Relaxed structures from a DFT study of Mg on Hf's site in HfZrO4 (Pc)

They can include metastable forms and reference structures, such as a clean host or a free molecule. Learned potentials proposed many of the starting structures, and made any amorphous part.

A periodic cell (Hf23MgO96Zr24, charge +1, net moment 1 μB), relaxed in HSE06:
144
Lattice="-5.2731 -10.1022 5.0861 -5.25 5.0511 -10.1482 5.2808 -5.0511 -10.1641" pbc="T T T"
Zr -0.101 -1.172 -17.757
O -1.376 -4.876 -16.51
O -1.353 0.204 -16.499
O -0.707 -2.201 -15.984
Hf -2.417 -1.199 -15.305
Hf -2.415 -6.245 -15.247
Hf 0.201 -3.894 -15.248
O -3.799 -5.288 -13.963
O -1.186 -4.872 -13.967
O -1.234 0.177 -13.953
O -3.777 -0.258 -13.829
O -4.522 -2.968 -13.478
O 0.709 -2.874 -13.451
O -1.927 -2.192 -13.467
O -4.536 -7.924 -13.391
O -1.887 -7.254 -13.445
Zr -5.397 -6.229 -12.676
Zr -0.153 -6.209 -12.68
Zr -2.761 -3.896 -12.723
Zr 2.46 -3.857 -12.694
Zr -0.166 -1.211 -12.7
Zr -2.753 -8.891 -12.644
Zr -2.678 1.22 -12.571
O -4.035 -10.279 -11.395
O -1.426 -9.922 -11.387
O -4.012 -5.218 -11.389
O 1.223 -5.235 -11.406
O -1.42 -4.859 -11.386
O 3.857 -4.87 -11.424
O -4.014 -0.097 -11.352
O -1.384 0.149 -11.38
O -3.522 -2.697 -11.06
O -3.355 -7.902 -10.861
O -5.968 -7.214 -10.855
O -0.735 -7.25 -10.895
O 1.901 -2.853 -10.903
O -0.768 -2.24 -10.921
O -3.346 2.237 -10.844
O -6.049 -2.258 -10.722
Hf -2.479 -11.28 -10.142
Hf -5.097 -8.915 -10.14
Hf 0.13 -8.906 -10.098
Hf -2.433 -6.239 -10.112
Hf 2.821 -6.182 -10.105
Hf -5.068 -3.943 -10.081
Hf 0.179 -3.878 -10.136
Hf -2.444 -1.193 -10.121
Hf -5.087 1.207 -10.127
O -3.856 -10.284 -8.88
O -1.217 -9.94 -8.87
O 1.456 -5.204 -8.879
O -6.466 -4.883 -8.853
O 4.118 -4.898 -8.901
O -3.828 -0.184 -8.862
O -6.468 0.179 -8.915
O -1.179 0.168 -8.87
O -3.805 -5.227 -8.846
O -1.165 -4.892 -8.828
O -1.935 -12.294 -8.352
O -1.923 -7.265 -8.352
O -7.271 -7.227 -8.361
O 3.361 -7.235 -8.354
O 0.732 -2.834 -8.404
O -1.92 -2.234 -8.41
O -4.541 2.203 -8.364
O -4.593 -7.92 -8.336
O 0.701 -7.916 -8.314
O -4.53 -2.879 -8.349
O -7.219 -2.166 -8.296
Zr -0.162 -11.31 -7.609
Zr -2.792 -8.939 -7.62
Zr 2.481 -8.921 -7.621
Zr -5.42 -6.232 -7.57
Zr -8.044 -3.869 -7.577
Zr 2.48 -3.845 -7.59
Zr -5.41 -1.206 -7.613
Zr -0.144 -1.204 -7.583
Zr -2.783 1.179 -7.605
Zr -0.125 -6.225 -7.521
Zr -2.74 -3.885 -7.533
O 1.235 -10.321 -6.354
O -4.064 -10.304 -6.333
O -1.427 -9.954 -6.342
O -4.078 -5.264 -6.29
O 1.304 -5.274 -6.327
O -9.323 -5.227 -6.302
O -6.681 -4.876 -6.3
O -4.032 -0.189 -6.336
O -1.406 0.237 -6.326
O -1.459 -4.937 -6.235
O -6.026 -7.313 -5.856
O 1.919 -2.762 -5.934
O -0.778 -2.152 -5.914
O -0.716 -12.31 -5.808
O -3.37 -7.926 -5.836
O 1.925 -7.946 -5.818
O -0.733 -7.324 -5.823
O -8.606 -2.867 -5.781
O -3.361 -2.834 -5.825
O -5.959 -2.211 -5.793
O -3.374 2.203 -5.817
Mg 0.23 -3.725 -5.332
Hf -2.459 -11.292 -5.061
Hf -5.078 -8.955 -5.063
Hf 0.187 -8.98 -5.105
Hf -2.451 -6.34 -5.073
Hf -2.418 -1.183 -5.099
Hf 0.201 -13.95 -5.043
Hf -7.68 -6.215 -5.019
Hf -5.017 -3.854 -5.021
O -3.797 -10.227 -3.806
O -1.189 -9.92 -3.808
O -9.028 -5.202 -3.771
O -3.498 -5.055 -3.803
O 0.067 -5.047 -3.81
O -6.324 -4.928 -3.769
O -3.829 -0.188 -3.798
O -1.222 0.186 -3.801
O -4.474 -7.813 -3.36
O -1.888 -12.292 -3.294
O 0.833 -2.802 -3.327
O -1.801 -2.275 -3.346
O -7.156 -7.251 -3.244
O -1.815 -7.162 -3.242
O -4.535 -2.821 -3.224
Zr -2.764 -8.879 -2.542
Zr -0.194 -1.087 -2.51
Zr -5.401 -6.263 -2.446
Zr -2.805 -3.73 -2.363
Zr 0.028 -6.501 -2.248
O -1.416 -4.944 -1.363
O -4.041 -10.218 -1.274
O -1.411 -9.894 -1.261
O -4.088 -5.172 -1.229
O -3.412 -7.843 -0.775
O -0.788 -2.246 -0.81
O -6.01 -7.236 -0.702
O -3.399 -2.819 -0.63
Hf -2.484 -11.27 -0.036
Hf -5.1 -8.922 0.01
Hf -2.501 -6.202 0.013
O -3.869 -10.3 1.274
O -3.864 -5.226 1.28
O -4.571 -7.937 1.811

A periodic cell (Hf23MgO96Zr24, charge -1, net moment 1 μB), relaxed in HSE06:
144
Lattice="-5.2731 -10.1022 5.0861 -5.25 5.0511 -10.1482 5.2808 -5.0511 -10.1641" pbc="T T T"
Zr -0.141 -1.213 -17.735
O -1.334 -4.811 -16.503
O -1.405 0.184 -16.482
O -0.688 -2.171 -15.92
Hf 0.17 -3.908 -15.232
Hf -2.439 -1.182 -15.211
Mg -2.336 -6.174 -15.085
O -3.842 -5.227 -13.968
O -3.815 -0.166 -13.958
O -1.183 0.184 -13.951
O -1.162 -4.841 -13.915
O -4.564 -7.954 -13.39
O -4.538 -2.858 -13.424
O 0.726 -2.866 -13.414
O -1.923 -2.174 -13.406
O -1.892 -7.254 -13.311
Zr -2.77 -8.898 -12.666
Zr -5.371 -6.221 -12.716
Zr -0.171 -6.242 -12.687
Zr -2.773 -3.911 -12.723
Zr 2.481 -3.872 -12.692
Zr -0.151 -1.199 -12.685
Zr -2.777 1.186 -12.681
O -4.041 -10.294 -11.4
O -1.398 -9.932 -11.413
O -4.025 -5.243 -11.41
O 1.223 -5.236 -11.411
O -1.406 -4.865 -11.392
O 3.843 -4.882 -11.399
O -4.039 -0.183 -11.41
O -1.418 0.185 -11.402
O -5.968 -7.247 -10.873
O -3.34 -2.862 -10.876
O 1.942 -2.861 -10.879
O -5.975 -2.201 -10.895
O -0.699 -2.191 -10.862
O -3.36 2.209 -10.888
O -3.338 -7.924 -10.836
O -0.694 -7.235 -10.831
Hf 0.183 -3.887 -10.15
Hf -2.454 -11.288 -10.146
Hf -5.083 -8.93 -10.143
Hf 0.195 -8.928 -10.149
Hf 2.802 -6.257 -10.136
Hf -2.439 -6.233 -10.14
Hf -5.059 -3.864 -10.149
Hf -2.453 -1.189 -10.143
Hf -5.084 1.159 -10.133
O -3.824 -10.283 -8.875
O -1.197 -9.915 -8.888
O -3.824 -5.234 -8.88
O 1.446 -5.224 -8.882
O -6.454 -4.877 -8.886
O -1.185 -4.878 -8.872
O 4.065 -4.898 -8.871
O -3.815 -0.167 -8.885
O -6.462 0.15 -8.888
O -1.184 0.17 -8.875
O 0.718 -7.912 -8.37
O -7.186 -2.209 -8.382
O -1.922 -12.294 -8.347
O -4.569 -7.923 -8.329
O 3.341 -7.251 -8.334
O -7.193 -7.231 -8.344
O -1.937 -7.23 -8.322
O -4.549 -2.866 -8.348
O 0.716 -2.867 -8.349
O -1.921 -2.185 -8.337
O -4.555 2.177 -8.338
Zr -8.03 -3.89 -7.669
Zr -0.142 -11.264 -7.625
Zr 2.493 -8.969 -7.571
Zr -2.792 -8.925 -7.602
Zr -0.149 -6.258 -7.603
Zr -5.418 -6.243 -7.6
Zr -2.793 -3.867 -7.602
Zr 2.479 -3.867 -7.607
Zr -0.149 -1.191 -7.609
Zr -2.787 1.173 -7.599
Zr -5.464 -1.199 -7.544
O 1.142 -10.203 -6.42
O -4.064 -10.284 -6.328
O -1.451 -9.955 -6.341
O -9.321 -5.18 -6.324
O -4.068 -5.226 -6.335
O 1.21 -5.229 -6.337
O -6.726 -4.864 -6.331
O -1.423 -4.872 -6.33
O -4.019 -0.208 -6.327
O -1.4 0.185 -6.325
O -0.639 -12.311 -5.797
O -3.365 -7.909 -5.794
O 1.919 -7.893 -5.796
O -0.727 -7.26 -5.805
O -5.993 -7.244 -5.796
O -3.342 -2.864 -5.788
O 1.911 -2.856 -5.81
O -8.628 -2.751 -5.79
O -6.01 -2.239 -5.827
O -0.716 -2.196 -5.804
O -3.356 2.188 -5.804
Hf -2.459 -11.282 -5.064
Hf 0.198 -8.952 -5.076
Hf -5.097 -8.929 -5.064
Hf -7.729 -6.231 -5.054
Hf -2.456 -6.235 -5.073
Hf 0.172 -3.877 -5.074
Hf -5.104 -3.849 -5.066
Hf -2.452 -1.179 -5.065
Hf 0.126 -14.022 -5.025
O -3.826 -10.286 -3.808
O -1.212 -9.923 -3.817
O -9.097 -5.229 -3.802
O -3.828 -5.243 -3.805
O -6.462 -4.883 -3.805
O -1.196 -4.879 -3.811
O -3.826 -0.18 -3.804
O -1.187 0.172 -3.792
O -1.915 -12.298 -3.282
O -4.566 -7.929 -3.259
O -7.196 -7.243 -3.263
O -1.934 -7.233 -3.267
O -4.55 -2.87 -3.272
O 0.698 -2.865 -3.271
O -1.921 -2.185 -3.262
Zr -2.785 -8.92 -2.53
Zr -5.424 -6.235 -2.529
Zr -0.15 -6.244 -2.539
Zr -2.795 -3.875 -2.543
Zr -0.16 -1.191 -2.513
O -4.046 -10.288 -1.261
O -1.405 -9.924 -1.272
O -4.046 -5.24 -1.269
O -1.413 -4.864 -1.266
O -3.358 -7.921 -0.716
O -5.987 -7.249 -0.708
O -3.353 -2.87 -0.734
O -0.722 -2.192 -0.707
Hf -2.442 -11.29 -0.015
Hf -5.095 -8.93 0.012
Hf -2.455 -6.226 -0.01
O -3.837 -5.245 1.249
O -3.83 -10.292 1.26
O -4.554 -7.929 1.837

A periodic cell (Hf23MgO96Zr24), relaxed in HSE06:
144
Lattice="-5.2731 -10.1022 5.0861 -5.25 5.0511 -10.1482 5.2808 -5.0511 -10.1641" pbc="T T T"
Zr -0.103 -1.168 -17.767
O -1.379 -4.87 -16.512
O -1.347 0.208 -16.512
O -0.705 -2.196 -15.986
Hf -2.416 -6.246 -15.254
Hf -2.419 -1.189 -15.313
Hf 0.204 -3.88 -15.239
O -3.796 -5.293 -13.968
O -1.184 -4.873 -13.971
O -1.26 0.19 -13.979
O -3.824 -0.296 -13.856
O -4.532 -2.99 -13.467
O -1.93 -2.193 -13.474
O -4.541 -7.93 -13.404
O -1.893 -7.248 -13.447
O 0.709 -2.864 -13.443
Zr -2.757 -8.892 -12.656
Zr -5.394 -6.237 -12.683
Zr -0.15 -6.208 -12.685
Zr -2.761 -3.897 -12.727
Zr 2.486 -3.871 -12.689
Zr -0.186 -1.187 -12.709
Zr -2.777 1.299 -12.644
O -4.034 -10.276 -11.402
O -1.428 -9.917 -11.388
O -4.006 -5.218 -11.394
O 1.225 -5.233 -11.411
O -1.414 -4.852 -11.391
O 3.863 -4.868 -11.422
O -4.022 -0.106 -11.355
O -1.403 0.183 -11.41
O -3.508 -2.697 -11.061
O -3.348 -7.899 -10.872
O -5.947 -7.211 -10.865
O -0.73 -7.243 -10.902
O 1.909 -2.856 -10.903
O -0.763 -2.22 -10.925
O -3.335 2.24 -10.836
O -6.048 -2.255 -10.72
Hf -2.475 -11.279 -10.145
Hf -5.095 -8.913 -10.143
Hf 0.131 -8.897 -10.095
Hf -2.428 -6.236 -10.117
Hf 2.827 -6.17 -10.118
Hf -5.055 -3.931 -10.086
Hf 0.183 -3.866 -10.143
Hf -2.441 -1.159 -10.149
Hf -5.085 1.204 -10.138
O -3.858 -10.284 -8.887
O -1.216 -9.942 -8.871
O 1.456 -5.193 -8.884
O -6.437 -4.855 -8.851
O 4.117 -4.893 -8.905
O -3.827 -0.179 -8.865
O -6.467 0.188 -8.921
O -1.185 0.179 -8.88
O -3.79 -5.218 -8.849
O -1.158 -4.882 -8.837
O -1.928 -12.305 -8.362
O -1.911 -7.267 -8.368
O -7.151 -7.199 -8.357
O 0.735 -2.824 -8.406
O -1.918 -2.219 -8.417
O -4.547 2.201 -8.363
O -4.556 -7.92 -8.345
O 0.702 -7.907 -8.313
O 3.355 -7.223 -8.346
O -4.526 -2.869 -8.348
O -7.217 -2.15 -8.295
Zr -0.16 -11.311 -7.609
Zr -2.786 -8.934 -7.625
Zr 2.48 -8.91 -7.623
Zr -5.399 -6.232 -7.578
Zr -8.033 -3.866 -7.583
Zr 2.472 -3.842 -7.582
Zr -5.407 -1.196 -7.616
Zr -0.153 -1.202 -7.587
Zr -2.786 1.185 -7.609
Zr -0.122 -6.204 -7.515
Zr -2.73 -3.873 -7.534
O 1.233 -10.32 -6.357
O -4.066 -10.302 -6.343
O -1.43 -9.96 -6.342
O -4.065 -5.252 -6.286
O 1.313 -5.266 -6.33
O -9.306 -5.239 -6.321
O -1.471 -4.955 -6.258
O -6.667 -4.859 -6.302
O -4.037 -0.179 -6.336
O -1.409 0.24 -6.335
O 1.947 -2.768 -5.903
O -0.769 -2.155 -5.905
O -0.716 -12.313 -5.812
O -3.368 -7.924 -5.841
O 1.922 -7.946 -5.813
O -5.997 -7.276 -5.825
O -0.739 -7.341 -5.842
O -8.609 -2.867 -5.784
O -3.36 -2.826 -5.825
O -5.958 -2.205 -5.794
O -3.373 2.208 -5.818
Mg 0.275 -3.65 -5.173
Hf 0.195 -13.973 -5.074
Hf -2.463 -11.293 -5.061
Hf -5.094 -8.953 -5.082
Hf 0.183 -8.982 -5.107
Hf -2.445 -6.341 -5.076
Hf -2.415 -1.175 -5.095
Hf -7.67 -6.207 -5.03
Hf -5.017 -3.856 -5.029
O 0.006 -5.198 -3.907
O -3.807 -10.229 -3.816
O -1.191 -9.927 -3.812
O -9.034 -5.205 -3.783
O -3.505 -5.062 -3.801
O -6.33 -4.921 -3.77
O -3.822 -0.176 -3.801
O -1.183 0.149 -3.809
O -4.488 -7.823 -3.356
O -1.894 -12.288 -3.289
O -1.864 -2.261 -3.343
O -7.166 -7.24 -3.237
O -1.831 -7.18 -3.242
O -4.554 -2.826 -3.225
O 0.807 -2.82 -3.246
Zr -2.773 -8.888 -2.542
Zr -0.125 -1.208 -2.546
Zr -5.402 -6.266 -2.448
Zr -2.812 -3.73 -2.367
Zr 0.025 -6.5 -2.261
O -1.421 -4.943 -1.37
O -4.046 -10.225 -1.278
O -1.409 -9.895 -1.26
O -4.096 -5.17 -1.226
O -3.409 -7.84 -0.78
O -0.79 -2.242 -0.782
O -6.008 -7.237 -0.703
O -3.4 -2.815 -0.631
Hf -2.459 -11.266 -0.012
Hf -5.095 -8.93 0.018
Hf -2.501 -6.202 0.01
O -3.816 -10.253 1.258
O -3.86 -5.216 1.279
O -4.565 -7.92 1.807

A periodic cell (Hf23MgO96Zr24, charge -1, net moment 1 μB), relaxed in HSE06:
144
Lattice="-5.2731 -10.1022 5.0861 -5.25 5.0511 -10.1482 5.2808 -5.0511 -10.1641" pbc="T T T"
Zr -0.109 -1.186 -17.769
O -1.371 -4.876 -16.501
O -1.356 0.179 -16.483
O -3.283 -2.908 -15.917
O -0.652 -2.204 -15.948
Hf -2.417 -6.228 -15.228
Hf 0.231 -3.89 -15.226
Hf -2.376 -1.212 -15.217
O -3.827 -0.187 -14.091
O -3.793 -5.236 -13.951
O -1.162 -4.875 -13.97
O -1.162 0.168 -13.964
O -4.526 -7.919 -13.421
O -1.888 -7.232 -13.424
O -4.53 -2.864 -13.422
O 0.737 -2.871 -13.422
O -1.892 -2.178 -13.403
Zr -2.755 -8.919 -12.687
Zr -5.381 -6.229 -12.68
Zr -0.12 -6.232 -12.677
Zr -2.767 -3.86 -12.684
Zr 2.511 -3.869 -12.679
Zr -0.117 -1.181 -12.685
Zr -2.785 1.179 -12.728
O -4.008 -0.2 -11.474
O -4.006 -10.288 -11.408
O -1.38 -9.913 -11.414
O -4.026 -5.226 -11.407
O 1.243 -5.236 -11.352
O -1.392 -4.871 -11.434
O 3.867 -4.867 -11.402
O -1.381 0.185 -11.421
O -3.335 -7.901 -10.891
O -5.967 -7.259 -10.891
O -0.695 -7.245 -10.878
O -3.319 -2.865 -10.869
O 1.941 -2.85 -10.882
O -5.96 -2.187 -10.896
O -0.691 -2.201 -10.889
O -3.296 2.159 -10.832
Hf -2.439 -6.215 -10.167
Hf -2.424 -1.173 -10.161
Hf -5.048 1.172 -10.169
Hf -2.421 -11.282 -10.149
Hf -5.059 -8.928 -10.149
Hf 0.216 -8.921 -10.148
Hf 2.839 -6.231 -10.11
Hf -5.072 -3.853 -10.145
Hf 0.202 -3.85 -10.131
O -3.805 -10.283 -8.88
O -1.172 -9.933 -8.887
O -3.804 -5.234 -8.878
O -6.437 -4.873 -8.877
O -1.179 -4.879 -8.922
O 4.104 -4.876 -8.881
O -3.812 -0.185 -8.907
O -6.436 0.179 -8.889
O -1.176 0.166 -8.877
O 1.459 -5.25 -8.759
O -1.917 -7.26 -8.386
O 0.744 -2.848 -8.373
O -1.911 -2.197 -8.37
O -1.91 -12.288 -8.34
O -4.543 -7.924 -8.349
O 0.717 -7.942 -8.328
O -7.164 -7.239 -8.345
O 3.36 -7.236 -8.315
O -4.554 -2.867 -8.346
O -7.174 -2.183 -8.347
O -4.539 2.171 -8.339
Zr -0.133 -11.291 -7.612
Zr -2.776 -8.924 -7.601
Zr 2.494 -8.927 -7.611
Zr -0.225 -6.256 -7.612
Zr -5.402 -6.236 -7.602
Zr -8.033 -3.868 -7.598
Zr -2.766 -3.87 -7.592
Zr -5.401 -1.182 -7.611
Zr -2.766 1.18 -7.617
Zr 2.507 -3.774 -7.535
Zr -0.16 -1.221 -7.549
O 1.329 -5.364 -6.395
O -1.476 -4.974 -6.422
O -4.027 -10.288 -6.33
O 1.239 -10.3 -6.339
O -1.396 -9.925 -6.34
O -9.293 -5.237 -6.313
O -4.07 -5.221 -6.329
O -6.677 -4.876 -6.329
O -4.018 -0.192 -6.337
O -1.398 0.223 -6.328
O -0.701 -12.299 -5.803
O -3.344 -7.904 -5.815
O -0.704 -7.268 -5.805
O -5.963 -7.241 -5.782
O -8.597 -2.86 -5.784
O -3.352 -2.865 -5.787
O 1.92 -2.839 -5.822
O -5.977 -2.196 -5.805
O -0.751 -2.162 -5.823
O -3.322 2.188 -5.794
Hf 0.19 -13.98 -5.068
Hf -2.436 -11.268 -5.072
Hf -5.073 -8.929 -5.054
Hf 0.206 -8.926 -5.07
Hf -7.704 -6.241 -5.058
Hf -2.447 -6.201 -5.074
Hf -5.087 -3.871 -5.064
Hf -2.41 -1.193 -5.069
Mg 0.141 -3.694 -4.883
O -3.792 -10.259 -3.808
O -1.165 -9.926 -3.808
O -9.078 -5.233 -3.788
O -3.848 -5.239 -3.806
O -6.459 -4.872 -3.796
O -1.246 -4.855 -3.827
O -3.818 -0.18 -3.774
O -1.184 0.187 -3.799
O -1.897 -12.272 -3.281
O -4.552 -7.918 -3.257
O -1.915 -7.24 -3.279
O -4.548 -2.87 -3.256
O -7.177 -7.228 -3.241
O -1.918 -2.166 -3.244
O 0.734 -2.856 -3.112
Zr -0.167 -6.19 -2.613
Zr -2.763 -3.877 -2.556
Zr -2.774 -8.915 -2.525
Zr -5.404 -6.229 -2.522
Zr -0.148 -1.186 -2.508
O -4.038 -10.27 -1.252
O -1.406 -9.928 -1.261
O -4.02 -5.228 -1.26
O -1.384 -4.855 -1.271
O -3.343 -7.903 -0.716
O -5.961 -7.226 -0.697
O -3.331 -2.856 -0.695
O -0.708 -2.173 -0.664
Hf -2.46 -11.289 0.005
Hf -5.082 -8.925 0.016
Hf -2.431 -6.224 -0.006
O -3.823 -10.282 1.278
O -3.819 -5.241 1.272
O -4.557 -7.927 1.827

A periodic cell (Hf23MgO96Zr24), relaxed in HSE06:
144
Lattice="-5.2731 -10.1022 5.0861 -5.25 5.0511 -10.1482 5.2808 -5.0511 -10.1641" pbc="T T T"
Zr -0.143 -1.233 -17.719
O -1.323 -4.864 -16.515
O -1.417 0.176 -16.475
O -0.7 -2.187 -15.92
Hf 0.173 -3.908 -15.227
Hf -2.449 -1.179 -15.203
Mg -2.435 -5.986 -15.03
O -3.818 -0.146 -13.958
O -3.868 -5.181 -13.923
O -1.172 -4.813 -13.911
O -1.184 0.184 -13.95
O -4.51 -7.906 -13.484
O 0.73 -2.858 -13.417
O -4.539 -2.825 -13.432
O -1.927 -2.156 -13.394
O -1.894 -7.219 -13.284
Zr -2.771 -8.884 -12.674
Zr -5.379 -6.211 -12.702
Zr -0.184 -6.244 -12.678
Zr -2.78 -3.871 -12.686
Zr 2.474 -3.867 -12.686
Zr -0.147 -1.191 -12.685
Zr -2.775 1.195 -12.689
O -4.051 -10.287 -11.399
O -1.409 -9.933 -11.406
O -4.042 -5.225 -11.389
O 1.21 -5.233 -11.404
O -1.416 -4.86 -11.383
O 3.818 -4.886 -11.384
O -4.033 -0.151 -11.41
O -1.417 0.195 -11.4
O -3.356 -7.91 -10.862
O -5.979 -7.26 -10.896
O 1.944 -2.862 -10.874
O -3.349 -2.843 -10.871
O -5.971 -2.182 -10.92
O -0.706 -2.187 -10.864
O -3.383 2.278 -10.925
O -0.696 -7.233 -10.818
Hf -5.082 1.2 -10.159
Hf -2.455 -11.287 -10.135
Hf -5.088 -8.934 -10.142
Hf 0.185 -8.929 -10.138
Hf 2.771 -6.262 -10.132
Hf -2.449 -6.23 -10.138
Hf 0.175 -3.881 -10.146
Hf -5.071 -3.843 -10.146
Hf -2.443 -1.178 -10.146
O -3.82 -10.29 -8.874
O -1.191 -9.923 -8.88
O -3.828 -5.223 -8.869
O 1.429 -5.224 -8.874
O -6.445 -4.882 -8.891
O -1.197 -4.869 -8.87
O -3.833 -0.168 -8.888
O -6.46 0.187 -8.916
O -1.193 0.172 -8.867
O 4.03 -4.914 -8.846
O -7.114 -2.197 -8.469
O 0.718 -7.912 -8.362
O -7.174 -7.24 -8.363
O -1.899 -12.304 -8.343
O -4.556 -7.942 -8.335
O 3.335 -7.26 -8.334
O -1.94 -7.232 -8.323
O -4.549 -2.85 -8.347
O 0.709 -2.862 -8.343
O -1.928 -2.18 -8.341
O -4.557 2.165 -8.336
Zr -7.933 -3.877 -7.692
Zr -5.44 -1.118 -7.662
Zr -0.121 -11.275 -7.612
Zr 2.486 -8.963 -7.562
Zr -2.782 -8.936 -7.597
Zr -5.406 -6.269 -7.602
Zr -0.159 -6.249 -7.611
Zr -2.798 -3.86 -7.607
Zr 2.455 -3.867 -7.59
Zr -0.16 -1.188 -7.598
Zr -2.784 1.176 -7.586
O 1.162 -10.22 -6.379
O -6.656 -4.948 -6.355
O -4.055 -10.294 -6.326
O -1.436 -9.961 -6.332
O -4.026 -5.269 -6.328
O 1.199 -5.231 -6.329
O -9.298 -4.974 -6.302
O -1.429 -4.86 -6.328
O -4.047 -0.227 -6.328
O -1.417 0.181 -6.308
O -7.673 -2.616 -5.91
O -6.23 -2.402 -5.91
O -0.591 -12.321 -5.796
O -3.356 -7.929 -5.787
O 1.922 -7.904 -5.788
O -5.989 -7.268 -5.784
O -0.726 -7.256 -5.811
O -3.466 -2.83 -5.8
O 1.887 -2.845 -5.815
O -0.766 -2.214 -5.812
O -3.361 2.187 -5.805
Hf -2.45 -11.287 -5.06
Hf -5.091 -8.94 -5.061
Hf 0.187 -8.942 -5.067
Hf -2.439 -6.256 -5.08
Hf 0.158 -3.873 -5.068
Hf -2.464 -1.182 -5.055
Hf 0.032 -14.048 -4.964
Hf -7.723 -6.213 -5.044
Hf -5.059 -3.984 -5.038
O -3.823 -10.3 -3.798
O -1.215 -9.926 -3.805
O -3.844 -5.255 -3.809
O -9.13 -5.244 -3.792
O -6.476 -4.887 -3.791
O -1.212 -4.872 -3.813
O -3.832 -0.176 -3.802
O -1.18 0.176 -3.776
O -1.89 -12.328 -3.3
O -4.573 -7.936 -3.252
O -7.206 -7.246 -3.262
O -1.936 -7.231 -3.268
O -4.559 -2.871 -3.302
O 0.691 -2.845 -3.269
O -1.913 -2.173 -3.254
Zr -2.793 -8.918 -2.529
Zr -5.435 -6.261 -2.499
Zr -0.151 -6.224 -2.541
Zr -2.801 -3.858 -2.543
Zr -0.139 -1.157 -2.498
O -1.419 -9.924 -1.267
O -4.054 -5.233 -1.271
O -1.413 -4.834 -1.274
O -4.062 -10.283 -1.244
O -3.362 -7.911 -0.725
O -5.99 -7.257 -0.702
O -3.36 -2.867 -0.744
O -0.712 -2.147 -0.695
Hf -2.451 -11.292 -0.014
Hf -5.08 -8.926 0.042
Hf -2.46 -6.213 -0.035
O -3.821 -10.304 1.282
O -3.825 -5.236 1.258
O -4.486 -7.91 1.848
